Relaxed structures: P21/c Ba2TiO4(10-1) on Fd-3m La2Zr2O7(110)

1 cell of Ba2TiO4(10-1) on 1 of La2Zr2O7(110), with [010] along [1-10]; the film is strained by +2.7% and −0.4% in the plane and −0.9% along its normal. The learned potential PET-MAD placed the film on the substrate, for up to three pairs of terminations. DFT then relaxed up to 6 Å on each side of the interface, with the rest of the substrate held and the rest of the film rigid, and the same atoms of each slab alone.

The interface (24 Ba, 20 La, 118 O, 12 Ti and 20 Zr atoms), relaxed in r2SCAN+rVV10:
194
Lattice="7.6252 0 0 0 10.7837 0 0 0 51.2" pbc="T T F"
O 1.7 8.136 6.603
O 5.925 8.134 6.608
La 3.809 9.623 6.831
Zr 0 9.255 6.928
O 1.493 0.008 7.155
O 6.132 0.007 7.154
O 3.814 0.68 8.476
La 1.927 6.744 8.608
La 5.697 6.744 8.603
O 3.81 8.34 8.642
O 0 2.134 8.697
O 3.813 5.228 8.686
Zr 1.81 1.202 8.772
Zr 5.815 1.199 8.771
O 0 5.549 8.755
O 0.003 8.571 8.761
O 2.254 2.711 10.148
O 5.368 2.712 10.144
O 1.597 10.747 10.294
O 6.027 10.748 10.295
La 7.624 4.053 10.449
Zr 3.811 4.118 10.454
La 3.812 9.314 10.684
Zr 0 9.361 10.675
O 1.597 8.108 10.936
O 6.028 8.105 10.932
O 2.242 5.39 10.958
O 5.381 5.387 10.963
O 3.813 0 12.494
La 1.906 1.348 12.494
La 5.719 1.348 12.494
O 0 2.696 12.494
O 3.813 3.158 12.494
O 0 5.854 12.494
Zr 1.906 6.74 12.494
Zr 5.719 6.74 12.494
O 3.813 7.626 12.494
O 0 10.322 12.494
O 2.233 5.392 14.073
O 5.392 5.392 14.073
O 1.579 8.088 14.073
O 6.046 8.088 14.073
La 0 4.044 14.4
Zr 3.813 4.044 14.4
Zr 0 9.436 14.4
La 3.813 9.436 14.4
O 1.579 0 14.727
O 6.046 0 14.727
O 2.233 2.696 14.727
O 5.392 2.696 14.727
O 3.813 0.462 16.306
Zr 1.906 1.348 16.306
Zr 5.719 1.348 16.306
O 0 2.234 16.306
O 3.813 4.93 16.306
O 0 5.392 16.306
La 1.906 6.74 16.306
La 5.719 6.74 16.306
O 3.813 8.088 16.306
O 0 8.55 16.306
O 1.579 0 17.886
O 6.046 0 17.886
O 2.233 2.696 17.886
O 5.392 2.696 17.886
La 0 4.044 18.213
Zr 3.813 4.044 18.213
Zr 0 9.436 18.213
La 3.813 9.436 18.213
O 2.233 5.392 18.539
O 5.392 5.392 18.539
O 1.579 8.088 18.539
O 6.046 8.088 18.539
O 3.813 0 20.119
La 1.906 1.348 20.119
La 5.719 1.348 20.119
O 0 2.696 20.119
O 3.813 3.158 20.119
O 0 5.854 20.119
Zr 1.906 6.74 20.119
Zr 5.719 6.74 20.119
O 3.813 7.626 20.119
O 0 10.322 20.119
O 2.24 5.406 21.701
O 5.387 5.406 21.705
O 1.605 8.1 21.685
O 6.026 8.108 21.664
Zr 0.005 9.342 21.955
La 3.815 9.358 21.979
La 0.005 4.035 22.18
Zr 3.811 4.111 22.164
O 6.052 10.746 22.309
O 1.584 10.762 22.288
O 2.237 2.724 22.432
O 5.389 2.721 22.451
Zr 1.838 1.207 23.805
Zr 5.801 1.203 23.804
O 7.591 8.453 23.834
O 0.006 2.125 23.929
La 1.918 6.734 23.939
La 5.705 6.724 23.942
O 3.814 8.207 23.93
O 3.822 0.606 23.953
O 3.807 5.127 23.988
O 0.005 5.439 23.993
O 1.508 10.655 25.285
O 6.117 0.025 25.453
Zr 0.032 9.305 25.697
La 3.791 9.622 25.851
O 1.687 8.024 26.127
O 5.917 8.035 26.102
O 3.616 0.825 27.142
O 0.694 1.919 27.669
O 7.354 9.553 27.701
Ba 6.035 0.966 28.111
Ba 0.513 4.371 28.157
Ti 6.052 8.183 28.169
Ti 2.332 1.431 28.274
O 4.281 8.628 28.276
O 6.502 6.432 28.405
Ba 4.254 5.221 28.601
Ba 1.713 8.426 28.749
O 2.908 3.044 28.914
O 2.282 0.267 29.698
O 6.094 3.768 29.76
O 1.847 5.882 29.769
O 6.565 8.666 29.939
O 5.745 1.039 30.92
O 4.326 6.464 31.001
Ba 4.312 9.458 31.075
Ti 6.387 2.717 31.246
Ba 6.868 6.477 31.172
Ba 3.031 2.577 31.448
Ti 2.579 6.353 31.377
Ba 0.417 10.473 31.522
O 0.505 2.6 31.588
O 1.879 8.011 31.702
O 2.187 5.211 32.727
O 2.89 0.27 32.815
O 5.574 3.212 32.816
O 6.261 9.064 32.91
O 6.654 6.307 33.884
O 0.306 0.921 34.11
Ba 5.413 0.854 34.223
Ba 0.425 3.8 34.186
Ti 5.889 7.921 34.27
Ti 2.081 0.767 34.375
Ba 1.596 7.828 34.42
Ba 4.238 4.887 34.46
O 4.117 7.758 34.541
O 2.837 2.386 34.756
O 2.459 10.422 35.744
O 1.751 5.477 35.832
O 6.696 8.418 35.831
O 6.011 3.492 35.929
O 5.612 0.733 36.897
O 4.336 6.128 37.124
Ba 6.857 6.059 37.239
Ba 4.22 9.004 37.202
Ti 6.381 2.344 37.286
Ba 3.048 2.248 37.437
Ti 2.562 5.971 37.392
Ba 0.409 10.092 37.475
O 0.528 2.178 37.557
O 1.807 7.588 37.776
O 5.574 2.838 38.849
O 2.187 4.838 38.76
O 2.89 10.68 38.847
O 6.261 8.691 38.942
O 6.64 5.884 39.847
O 0.326 0.496 40.2
Ba 5.418 0.476 40.239
Ba 0.41 3.441 40.229
Ti 5.878 7.491 40.257
Ti 2.101 0.385 40.43
Ba 1.544 7.325 40.46
Ba 4.27 4.463 40.601
O 4.117 7.299 40.602
O 2.775 2.028 40.88
O 2.456 9.957 41.743
O 1.925 5.054 41.78
O 6.596 8.068 41.809
O 6.175 2.919 42.07
O 5.549 0.053 42.838
Ba 4.226 8.513 42.986
Ba 0.38 9.61 43.229
Ti 6.186 1.657 43.421
Ti 2.311 5.723 43.433
O 1.834 7.474 43.41
O 4.149 5.696 43.506
Ba 2.58 2.425 43.685
O 0.283 1.337 43.943
Ba 6.388 4.698 44.172
O 1.413 4.595 44.517
O 5.125 2.489 44.611

The strained slab of P21/c Ba2TiO4(10-1) alone (24 Ba, 48 O and 12 Ti atoms), relaxed in r2SCAN+rVV10:
84
Lattice="7.6252 0 0 0 10.7837 0 0 0 30.72" pbc="T T F"
O 3.31 0.604 6.585
O 7.044 9.281 6.638
Ba 2.046 9.186 7.08
O 0.535 1.746 7.307
Ba 5.855 0.644 7.547
O 4.313 8.192 7.673
Ti 6.149 8.171 7.745
Ti 2.273 1.449 7.788
O 6.634 6.424 7.8
Ba 0.448 4.262 8.02
Ba 4.228 5.405 8.204
O 2.917 3.057 8.349
O 2.316 0.204 9.152
O 1.868 5.841 9.38
O 6.538 8.882 9.381
O 5.975 3.961 9.459
O 5.678 1.087 10.327
O 4.332 6.613 10.605
Ba 4.2 9.44 10.617
Ba 6.909 6.61 10.733
Ti 6.346 2.739 10.759
Ti 2.57 6.421 10.938
O 0.499 2.642 10.963
Ba 3.041 2.636 10.958
Ba 0.422 10.474 10.973
O 1.797 8.031 11.338
O 2.893 0.283 12.344
O 5.577 3.225 12.345
O 2.19 5.225 12.256
O 6.264 9.077 12.438
O 6.657 6.32 13.413
O 0.309 0.934 13.638
Ba 0.427 3.813 13.715
Ba 5.416 0.867 13.752
Ti 5.892 7.934 13.799
Ti 2.083 0.78 13.904
Ba 1.599 7.841 13.948
Ba 4.241 4.9 13.989
O 4.12 7.771 14.069
O 2.84 2.399 14.285
O 2.462 10.435 15.273
O 1.754 5.491 15.36
O 6.698 8.431 15.36
O 6.013 3.505 15.458
O 5.615 0.747 16.426
O 4.339 6.141 16.653
Ba 4.223 9.017 16.731
Ti 6.383 2.358 16.815
Ba 6.86 6.073 16.767
Ti 2.565 5.984 16.921
Ba 3.051 2.262 16.965
Ba 0.411 10.105 17.004
O 0.53 2.192 17.086
O 1.81 7.602 17.305
O 2.19 4.851 18.288
O 5.577 2.852 18.377
O 2.893 10.694 18.376
O 6.264 8.704 18.471
O 6.642 5.897 19.375
O 0.329 0.51 19.729
Ba 5.421 0.49 19.768
Ba 0.413 3.454 19.758
Ti 5.881 7.504 19.786
Ti 2.103 0.398 19.959
Ba 1.547 7.338 19.988
Ba 4.273 4.477 20.13
O 4.12 7.312 20.131
O 2.778 2.042 20.409
O 1.928 5.067 21.309
O 6.598 8.081 21.337
O 2.459 9.97 21.271
O 6.178 2.933 21.598
O 5.551 0.067 22.366
Ba 4.228 8.526 22.514
Ba 0.383 9.624 22.758
Ti 6.189 1.67 22.95
O 1.837 7.488 22.938
Ti 2.314 5.736 22.961
O 4.152 5.71 23.035
Ba 2.582 2.438 23.213
O 0.286 1.35 23.471
Ba 6.391 4.712 23.7
O 1.415 4.608 24.046
O 5.128 2.502 24.139
